Relaxed structures: Im-3m Li(110) on Pm-3m Ti3AlN(110)

11 cells of Li(110) on 4 of Ti3AlN(110), with [1-13] along [1-10]; the film is strained by +0.9% and +0.9% in the plane and −0.5% along its normal. The learned potential PET-MAD placed the film on the substrate, for up to three pairs of terminations. DFT then relaxed up to 6 Å on each side of the interface, with the rest of the substrate held and the rest of the film rigid, and the same atoms of each slab alone.

The interface (Al16Li55N16Ti48), relaxed in r2SCAN+rVV10:
135
Lattice="0 5.8119 0 -16.4385 0 0 0 0 34.56" pbc="T T F"
Ti -14.392 1.4 6.596
Ti -10.282 1.4 6.596
Ti -6.172 1.4 6.596
Ti -2.063 1.4 6.596
Ti -14.388 4.42 6.601
Ti -10.278 4.42 6.601
Ti -6.169 4.42 6.601
Ti -2.059 4.42 6.601
Al -12.335 2.908 7.908
Al -8.226 2.908 7.908
Al -4.116 2.908 7.908
Al -0.006 2.908 7.908
N -14.394 0.006 8.026
Ti -12.338 0.001 8.01
N -10.284 0.006 8.026
Ti -8.229 0.001 8.01
N -6.175 0.006 8.026
Ti -4.119 0.001 8.01
N -2.065 0.006 8.026
Ti -0.009 0.001 8.01
Ti -14.386 1.459 9.445
Ti -10.276 1.459 9.445
Ti -6.167 1.459 9.445
Ti -2.057 1.459 9.445
Ti -14.388 4.357 9.442
Ti -10.278 4.357 9.442
Ti -6.169 4.357 9.442
Ti -2.059 4.357 9.442
Al -12.331 0 10.899
Al -8.222 0 10.899
Al -4.112 0 10.899
Al -0.003 0 10.899
N -14.387 2.906 10.889
Ti -12.333 2.905 10.897
N -10.277 2.906 10.889
Ti -8.223 2.905 10.897
N -6.168 2.906 10.889
Ti -4.114 2.905 10.897
N -2.058 2.906 10.889
Ti -0.004 2.905 10.897
Ti -10.287 1.437 12.331
Ti -6.17 1.435 12.32
Ti -14.38 1.453 12.342
Ti -2.047 1.452 12.334
Ti -14.377 4.369 12.339
Ti -10.284 4.354 12.348
Ti -6.174 4.352 12.339
Ti -2.052 4.368 12.33
N -14.381 0.011 13.815
Ti -12.332 0.005 13.784
Ti -8.23 0.008 13.773
Ti -4.111 0.003 13.755
N -2.052 0.008 13.795
Al -16.43 2.91 13.818
Al -12.332 2.909 13.828
Al -8.233 2.908 13.816
Al -4.111 2.908 13.805
Ti -16.432 5.809 13.776
N -10.282 5.805 13.816
N -6.171 5.804 13.793
Ti -10.303 1.475 15.245
Ti -6.163 1.475 15.209
Ti -2.061 4.36 15.231
Ti -14.367 1.455 15.283
Ti -2.051 1.453 15.252
Ti -14.359 4.359 15.255
Ti -10.302 4.375 15.29
Ti -6.165 4.375 15.257
Al -8.222 0 16.636
Al -4.112 0.008 16.613
Al -0.002 0.012 16.644
Al -12.33 0.01 16.694
Ti -16.435 2.935 16.673
Ti -8.227 2.891 16.658
N -6.164 2.899 16.72
Ti -4.117 2.908 16.677
N -2.06 2.917 16.718
N -14.373 2.928 16.76
Ti -12.327 2.91 16.758
N -10.288 2.902 16.764
Li -6.168 1.423 18.001
Li -2.058 4.349 18.042
Li -10.225 1.42 18.053
Li -14.413 1.532 18.147
Li -2.076 1.557 18.124
Li -6.172 4.273 18.108
Li -14.413 4.413 18.065
Li -10.253 4.283 18.172
Li -4.098 5.768 19.299
Li -8.119 0.082 19.386
Li -0.132 5.775 19.393
Li -12.304 0.095 19.561
Li -16.339 3.123 20.294
Li -7.928 2.749 20.396
Li -4.847 2.397 20.462
Li -10.845 2.368 20.725
Li -13.411 3.45 20.661
Li -2.633 4.141 20.904
Li -14.645 0.665 21.091
Li -2.022 1.162 21.064
Li -9.972 5.174 21.114
Li -6.055 5.159 21.105
Li -4.075 0.081 23.264
Li -7.064 0.61 23.264
Li -10.052 1.138 23.264
Li -13.041 1.667 23.264
Li -16.03 2.195 23.264
Li -2.58 2.723 23.264
Li -5.569 3.252 23.264
Li -8.558 3.78 23.264
Li -11.547 4.308 23.264
Li -14.536 4.837 23.264
Li -1.086 5.365 23.264
Li -12.293 0.083 25.671
Li -15.282 0.612 25.671
Li -1.833 1.14 25.671
Li -4.821 1.668 25.671
Li -7.81 2.197 25.671
Li -10.799 2.725 25.671
Li -13.788 3.254 25.671
Li -0.338 3.782 25.671
Li -3.327 4.31 25.671
Li -6.316 4.839 25.671
Li -9.305 5.367 25.671
Li -4.074 0.085 28.024
Li -7.062 0.614 28.024
Li -10.051 1.142 28.024
Li -13.04 1.67 28.024
Li -16.029 2.199 28.024
Li -2.579 2.727 28.024
Li -5.568 3.255 28.024
Li -8.557 3.784 28.024
Li -11.546 4.312 28.024
Li -14.534 4.84 28.024
Li -1.085 5.369 28.024

The strained slab of Im-3m Li(110) alone (Li55), relaxed in r2SCAN+rVV10:
55
Lattice="0 5.8119 0 -16.4385 0 0 0 0 23.04" pbc="T T F"
Li -4.044 0.097 6.763
Li -7.033 0.625 6.763
Li -10.022 1.154 6.763
Li -13.011 1.682 6.763
Li -15.999 2.211 6.763
Li -2.55 2.739 6.763
Li -5.538 3.267 6.763
Li -8.527 3.796 6.763
Li -11.516 4.324 6.763
Li -14.505 4.852 6.763
Li -1.055 5.381 6.763
Li -12.262 0.096 9.115
Li -15.251 0.624 9.115
Li -1.801 1.152 9.115
Li -4.79 1.681 9.115
Li -7.779 2.209 9.115
Li -10.768 2.737 9.115
Li -13.757 3.266 9.115
Li -0.307 3.794 9.115
Li -3.296 4.322 9.115
Li -6.285 4.851 9.115
Li -9.274 5.379 9.115
Li -4.044 0.093 11.517
Li -7.033 0.621 11.517
Li -10.022 1.149 11.517
Li -13.011 1.678 11.517
Li -16 2.206 11.517
Li -2.55 2.735 11.517
Li -5.539 3.263 11.517
Li -8.528 3.791 11.517
Li -11.517 4.32 11.517
Li -14.505 4.848 11.517
Li -1.056 5.376 11.517
Li -12.263 0.095 13.924
Li -15.252 0.623 13.924
Li -1.802 1.151 13.924
Li -4.791 1.68 13.924
Li -7.78 2.208 13.924
Li -10.769 2.736 13.924
Li -13.757 3.265 13.924
Li -0.308 3.793 13.924
Li -3.297 4.322 13.924
Li -6.285 4.85 13.924
Li -9.274 5.378 13.924
Li -4.043 0.097 16.277
Li -7.032 0.625 16.277
Li -10.021 1.153 16.277
Li -13.01 1.682 16.277
Li -15.998 2.21 16.277
Li -2.549 2.738 16.277
Li -5.538 3.267 16.277
Li -8.526 3.795 16.277
Li -11.515 4.323 16.277
Li -14.504 4.852 16.277
Li -1.054 5.38 16.277

The interface (Al16Li55N16Ti48), relaxed in r2SCAN+rVV10:
135
Lattice="0 5.8119 0 -16.4385 0 0 0 0 34.56" pbc="T T F"
Ti -12.334 2.908 6.603
Ti -8.224 2.908 6.603
Ti -4.115 2.908 6.603
Ti -0.005 2.908 6.603
Al -12.332 0.004 6.848
Al -8.222 0.004 6.848
Al -4.112 0.004 6.848
Al -0.003 0.004 6.848
N -14.38 2.91 6.78
N -10.271 2.91 6.78
N -6.161 2.91 6.78
N -2.051 2.91 6.78
Ti -14.388 1.405 8.067
Ti -10.278 1.405 8.067
Ti -6.169 1.405 8.067
Ti -2.059 1.405 8.067
Ti -14.388 4.412 8.071
Ti -10.278 4.412 8.071
Ti -6.168 4.412 8.071
Ti -2.059 4.412 8.071
N -14.387 0.003 9.589
N -10.278 0.003 9.589
N -6.168 0.003 9.589
N -2.059 0.003 9.589
Al -12.331 2.907 9.587
Al -8.221 2.907 9.587
Al -4.112 2.907 9.587
Al -0.002 2.907 9.587
Ti -12.334 5.809 9.661
Ti -8.225 5.809 9.661
Ti -4.115 5.809 9.661
Ti -0.005 5.809 9.661
Ti -14.384 4.36 11.047
Ti -10.274 4.36 11.047
Ti -6.165 4.36 11.047
Ti -2.055 4.36 11.047
Ti -14.382 1.45 11.053
Ti -10.272 1.45 11.053
Ti -6.163 1.45 11.053
Ti -2.053 1.45 11.053
Al -12.332 0.026 12.509
Al -8.219 0.026 12.505
Al -4.104 0.024 12.513
Al 0 0.024 12.517
N -14.384 2.914 12.503
Ti -12.331 2.94 12.473
N -10.276 2.911 12.497
Ti -8.219 2.94 12.47
N -6.162 2.914 12.496
Ti -4.104 2.935 12.468
N -2.051 2.914 12.504
Ti 0.001 2.935 12.473
Ti -14.388 4.417 13.909
Ti -10.279 4.417 13.892
Ti -6.155 4.419 13.893
Ti -2.051 4.405 13.922
Ti -14.386 1.52 14.001
Ti -10.281 1.522 13.997
Ti -6.157 1.525 13.994
Ti -2.046 1.505 13.99
Ti -4.106 0.001 15.327
Ti -16.433 5.807 15.339
Ti -12.329 5.805 15.318
Ti -8.222 5.808 15.302
N -14.38 0.017 15.418
N -10.274 0.004 15.401
N -6.166 0.017 15.398
N -2.05 0.012 15.422
Al -8.226 2.898 15.447
Al -16.432 2.907 15.464
Al -12.329 2.895 15.46
Al -4.107 2.905 15.453
Ti -14.36 4.298 16.715
Ti -10.282 4.288 16.697
Ti -6.172 4.294 16.679
Ti -6.176 1.381 16.848
Ti -2.04 1.428 16.826
Ti -2.066 4.321 16.752
Ti -14.371 1.382 16.869
Ti -10.28 1.365 16.855
Li -4.136 2.783 18.235
Li -8.237 2.777 18.29
Li -16.43 2.912 18.257
Li -12.301 5.654 18.32
Li -8.213 5.658 18.267
Li -12.319 2.767 18.39
Li -4.144 5.745 18.382
Li -16.397 5.766 18.392
Li -6.141 4.151 19.581
Li -2.142 3.964 19.731
Li -10.179 4.489 19.669
Li -14.364 4.278 19.805
Li -2.007 1.277 20.008
Li -10.103 1.359 20.242
Li -6.725 0.946 20.338
Li -13.107 0.82 20.799
Li -15.627 1.974 20.782
Li -4.52 2.567 21.004
Li -8.158 3.479 21.185
Li -12.052 3.562 21.188
Li -0.237 5.033 21.186
Li -4.044 5.434 21.171
Li -15.114 0.108 23.287
Li -1.665 0.637 23.287
Li -4.654 1.165 23.287
Li -7.643 1.693 23.287
Li -10.631 2.222 23.287
Li -13.62 2.75 23.287
Li -0.17 3.279 23.287
Li -3.159 3.807 23.287
Li -6.148 4.335 23.287
Li -9.137 4.864 23.287
Li -12.126 5.392 23.287
Li -6.895 0.11 25.693
Li -9.883 0.639 25.693
Li -12.872 1.167 25.693
Li -15.861 1.695 25.693
Li -2.411 2.224 25.693
Li -5.4 2.752 25.693
Li -8.389 3.28 25.693
Li -11.378 3.809 25.693
Li -14.367 4.337 25.693
Li -0.917 4.866 25.693
Li -3.906 5.394 25.693
Li -15.113 0.112 28.047
Li -1.664 0.641 28.047
Li -4.652 1.169 28.047
Li -7.641 1.697 28.047
Li -10.63 2.226 28.047
Li -13.619 2.754 28.047
Li -0.169 3.282 28.047
Li -3.158 3.811 28.047
Li -6.147 4.339 28.047
Li -9.136 4.867 28.047
Li -12.124 5.396 28.047
